Relaxed surfaces of InLi3 (Fm-3m)

Miller indices refer to the conventional cell with roughly a = 6.6 Å. A slab's termination, or an adsorbate's site, needn't be the most stable one. Unless it was free, the lattice is the bulk crystal's, which may come from another functional.

A (110) slab (7 In and 21 Li atoms), relaxed in r2SCAN+rVV10:
28
Lattice="4.6815 0 0 0 6.6207 0 0 0 28.3846" pbc="T T F"
Li 2.341 1.533 7.025
Li 2.341 5.088 7.025
Li 0 3.31 7.405
In 0 0 7.465
In 2.341 3.31 9.302
Li 2.341 0 9.512
Li 0 1.725 9.659
Li 0 4.896 9.659
Li 2.341 1.714 11.806
Li 2.341 4.906 11.806
In 0 0 11.852
Li 0 3.31 11.963
Li 2.341 0 14.192
Li 0 1.658 14.192
In 2.341 3.31 14.192
Li 0 4.963 14.192
Li 0 3.31 16.421
In 0 0 16.533
Li 2.341 1.714 16.579
Li 2.341 4.906 16.579
Li 0 1.725 18.726
Li 0 4.896 18.726
Li 2.341 0 18.872
In 2.341 3.31 19.083
In 0 0 20.919
Li 0 3.31 20.98
Li 2.341 1.533 21.36
Li 2.341 5.088 21.36

A (111) slab (8 In and 24 Li atoms), relaxed in r2SCAN+rVV10:
32
Lattice="4.6815 0 0 0 8.1086 0 0 0 29.6298" pbc="T T F"
Li 0 2.633 7.456
Li 2.341 0.922 8.07
Li 0 5.593 8.069
In 2.341 3.795 8.916
In 0 0.07 9.356
Li 2.341 6.588 9.898
Li 0 2.764 10.138
Li 2.341 1.268 10.985
Li 0 5.423 11.021
Li 2.341 4.02 11.85
Li 0 8.085 12.119
In 0 2.7 12.933
In 2.341 6.716 12.856
Li 2.341 1.318 13.842
Li 0 5.41 13.881
Li 2.341 4.015 14.72
Li 0 0.039 14.91
Li 2.341 6.753 15.749
Li 0 2.736 15.787
In 2.341 1.354 16.697
In 0 5.447 16.774
Li 2.341 4.078 17.511
Li 0 0.034 17.78
Li 0 2.786 18.645
Li 2.341 6.74 18.609
Li 2.341 1.291 19.492
Li 0 5.575 19.732
In 2.341 3.985 20.273
In 0 0.259 20.714
Li 0 3.132 21.56
Li 2.341 6.57 21.561
Li 2.341 1.421 22.174

A (310) slab (10 In and 30 Li atoms), relaxed in r2SCAN+rVV10:
40
Lattice="6.6207 0 0 0 10.4682 0 0 0 23.7614" pbc="T T F"
Li 3.31 0.7 7.006
Li 1.691 5.348 7.045
Li 4.93 5.348 7.045
In 0 0.395 7.583
Li 1.575 8.455 8.059
Li 5.046 8.455 8.059
In 3.31 3.345 8.226
Li 0 3.167 8.33
In 0 6.282 9.139
Li 1.872 1.144 9.414
Li 4.748 1.144 9.414
Li 3.31 6.308 9.381
In 3.31 9.263 10.229
Li 1.67 4.235 10.377
Li 4.951 4.235 10.377
Li 0 9.504 10.393
In 0 2.029 11.272
Li 1.542 7.301 11.368
Li 5.079 7.301 11.368
Li 3.31 2.235 11.454
Li 0 5.093 12.307
Li 1.768 0.027 12.393
Li 4.852 0.027 12.393
In 3.31 5.299 12.49
Li 1.64 3.092 13.384
Li 4.98 3.092 13.384
Li 3.31 8.292 13.368
In 0 8.533 13.532
Li 1.438 6.184 14.348
Li 5.183 6.184 14.348
Li 0 1.02 14.38
In 3.31 1.046 14.622
Li 3.31 4.16 15.431
In 0 3.983 15.535
Li 1.735 9.341 15.702
Li 4.885 9.341 15.702
In 3.31 6.933 16.179
Li 1.619 1.979 16.716
Li 5.002 1.979 16.716
Li 0 6.628 16.756

A (331) slab (22 In and 66 Li atoms), relaxed in r2SCAN+rVV10:
88
Lattice="9.3631 0 0 2.3408 10.2032 0 0 0 31.0478" pbc="T T F"
Li 4.678 3.017 7.481
Li 7.383 1.441 7.65
Li 2.023 1.442 7.652
Li 4.738 8.659 7.917
Li 9.327 8.66 7.886
In 4.693 0.108 8.12
Li 9.328 5.048 8.553
Li 7.006 7.037 8.7
Li 2.369 6.79 8.856
Li 4.728 5.287 9.234
In 2.358 9.671 9.168
In 2.411 3.75 9.443
Li 9.382 2.294 9.524
In 6.966 3.695 9.47
Li 4.675 2.166 10.04
Li 2.458 0.541 10.3
Li 6.921 0.51 10.259
In 9.386 7.413 10.42
In 4.623 7.678 10.604
Li 7.056 9.078 10.687
Li 6.951 5.981 11.279
Li 9.317 4.296 11.459
Li 2.384 5.792 11.473
Li 2.234 8.554 11.667
Li 4.7 4.199 11.83
In 9.338 1.094 11.961
Li 2.317 2.72 12.198
Li 7.007 2.68 12.174
In 4.651 1.007 12.582
Li 9.343 9.562 12.827
Li 4.63 9.601 12.863
Li 9.362 6.517 13.324
Li 6.988 8.115 13.326
Li 4.672 6.562 13.424
In 7.01 4.919 13.963
Li 9.34 3.189 14.143
Li 2.36 7.729 14.115
In 2.336 4.844 14.193
Li 4.693 3.215 14.433
Li 9.353 0.175 14.567
Li 6.94 1.532 14.903
Li 2.424 1.594 14.969
Li 7.032 10.126 15.208
In 9.396 8.547 15.492
In 4.649 8.638 15.556
Li 7.013 7.058 15.84
Li 4.764 5.449 16.145
Li 9.28 5.387 16.079
Li 2.351 6.806 16.48
Li 7.011 3.766 16.614
In 9.368 2.137 16.855
Li 2.364 3.792 16.905
Li 2.321 9.456 16.933
In 4.694 2.062 17.085
Li 7.031 0.419 17.623
Li 2.341 0.464 17.724
Li 7.057 9.069 17.722
Li 4.702 7.622 18.221
Li 9.415 7.583 18.185
In 7.052 5.974 18.466
Li 9.386 4.261 18.85
Li 4.697 4.301 18.874
In 2.366 5.887 19.086
Li 7.003 2.782 19.218
Li 2.447 8.63 19.381
Li 9.32 1.189 19.574
Li 2.387 2.686 19.589
Li 4.753 1 19.769
Li 6.989 8.106 20.361
In 9.421 9.506 20.444
In 4.658 9.771 20.628
Li 9.246 6.44 20.748
Li 4.783 6.471 20.789
Li 7.029 4.815 21.008
Li 2.322 4.687 21.523
In 9.293 3.231 21.604
In 4.738 3.286 21.578
Li 6.976 1.695 21.814
In 2.324 7.514 21.88
Li 9.335 0.191 22.192
Li 7.039 10.148 22.348
Li 2.376 1.933 22.495
In 7.011 6.873 22.928
Li 9.307 8.525 23.131
Li 4.718 8.524 23.162
Li 4.32 5.54 23.398
Li 9.681 5.54 23.395
Li 7.026 3.964 23.567
